Relaxed point defects in Cu2CdSiSe4 (Pmn21)

Each is one defect in a periodic cell, named by the atoms that it adds and removes. Nearby atoms may have rearranged, and its site needn't be the most stable one. Unless it was free, the lattice is the bulk crystal's, which may come from another functional.

Ag in place of one Cd atom (AgCd5Cu12Se24Si6, charge -1), relaxed in r2SCAN:
48
Lattice="0 6.8102 -6.5696 8.0139 0 -6.5696 -8.0139 -6.8102 -6.5696" pbc="T T T"
Cu -1.971 -1.164 -16.431
Se 0.002 -2.367 -15.783
Se -1.822 1.091 -15.52
Se 1.821 1.096 -15.524
Ag -0.011 -2.402 -13.158
Si -3.986 -2.187 -13.073
Cu 2.007 1.134 -13.116
Cu -2.042 1.157 -13.122
Si 4.01 4.597 -13.092
Se 3.988 2.369 -12.488
Se -2.17 -1.096 -12.261
Se 5.821 5.735 -12.258
Se -5.831 -1.105 -12.239
Se 2.164 -1.119 -12.248
Se 0.01 -4.816 -12.087
Se -0.002 1.986 -12.09
Cu -1.989 -1.181 -9.877
Cu 2.024 -1.167 -9.86
Si 0.004 -4.615 -9.836
Cd -3.983 -4.417 -9.83
Cu -6.015 -1.174 -9.838
Si 0.003 2.213 -9.807
Cd -4.008 2.361 -9.848
Cd 4.038 2.385 -9.823
Cu 2.02 5.663 -9.833
Se 0.009 -2.38 -9.214
Se 0.018 4.439 -9.197
Se -6.191 -5.694 -8.967
Se -1.818 1.086 -8.955
Se 1.825 1.099 -8.968
Se 6.206 1.089 -8.952
Se -4.003 -1.983 -8.793
Se 4.02 -2.006 -8.809
Se 4.014 4.821 -8.8
Cu -6.016 -5.651 -6.558
Cd -0.007 -2.396 -6.572
Cu -2.025 1.166 -6.557
Cu 2.015 1.157 -6.562
Si -4.033 -2.189 -6.502
Cu 6.007 1.207 -6.544
Cd -0.001 4.427 -6.524
Se -4.029 -4.432 -5.93
Se 3.988 2.379 -5.921
Se -2.175 -1.093 -5.682
Se 2.183 -1.112 -5.672
Se 0.003 1.978 -5.527
Cu -1.969 -1.167 -3.289
Si 0.005 2.251 -3.238

One Se vacancy (Cd8Cu16Se31Si8), relaxed in HSE06:
63
Lattice="8.0453 6.8651 -6.5966 16.0905 0 -13.1932 -16.0905 -13.7303 0" pbc="T T T"
Se 13.9 -1.109 -18.894
Se 21.915 5.792 -18.912
Cu 6.043 -8.079 -16.488
Cu 14.093 -1.194 -16.459
Si 16.091 2.194 -16.441
Si 8.045 -4.47 -16.066
Se 6.218 -5.816 -15.547
Se 14.277 1.103 -15.549
Se 3.994 -8.862 -15.431
Se 12.085 -2.117 -15.439
Cd 8.045 -2.729 -13.884
Cu 2.029 -5.656 -13.246
Cd 0 -9.339 -13.147
Si 4.034 -9.081 -13.141
Cu 5.986 -5.661 -13.145
Si 12.039 -2.205 -13.137
Cu 10.076 1.122 -13.095
Cu 14.149 1.286 -13.08
Se 3.991 -4.403 -12.495
Se 6.018 -1.246 -12.472
Se 10.073 -1.246 -12.472
Se 12.065 2.441 -12.527
Se 2.187 -7.956 -12.349
Se 13.903 5.774 -12.349
Se 8.045 -4.864 -12.118
Se 0 -11.591 -11.855
Cu -2.441 -7.701 -10.025
Cu 2.441 -7.701 -10.025
Cu 6.103 -1.252 -10.021
Cu 9.988 -1.252 -10.021
Cd -3.978 -11.42 -9.864
Si 0 -4.636 -9.868
Cd 4.066 -4.434 -9.835
Si 8.045 2.206 -9.845
Se 8.045 -2.478 -9.197
Se 6.215 1.054 -9.069
Se 9.875 1.054 -9.069
Se -1.827 -5.692 -8.959
Se 1.827 -5.692 -8.959
Se -4.04 -8.982 -8.842
Se 4.052 -1.997 -8.834
Cd 0 -2.393 -6.567
Cu 6.016 1.209 -6.65
Cd -8.045 -9.251 -6.533
Si -3.993 -9.07 -6.54
Cu -2.031 -5.743 -6.499
Cu -6.104 -5.579 -6.484
Si 4.011 -2.216 -6.544
Cu 2.06 1.204 -6.548
Se -4.02 -4.424 -5.931
Se 4.054 2.462 -5.898
Se -5.824 -7.938 -5.719
Se 2.19 -1.109 -5.701
Se -8.045 -11.714 -5.55
Se 0 -4.821 -5.531
Cu -6.043 -8.079 -3.295
Cd -4.067 -4.555 -3.268
Cu 1.998 -1.194 -3.266
Cd -12.111 -11.299 -3.238
Se -8.045 -9.305 -2.638
Se 0 -2.461 -2.602
Se -6.218 -5.816 -2.354
Se 1.813 1.103 -2.355
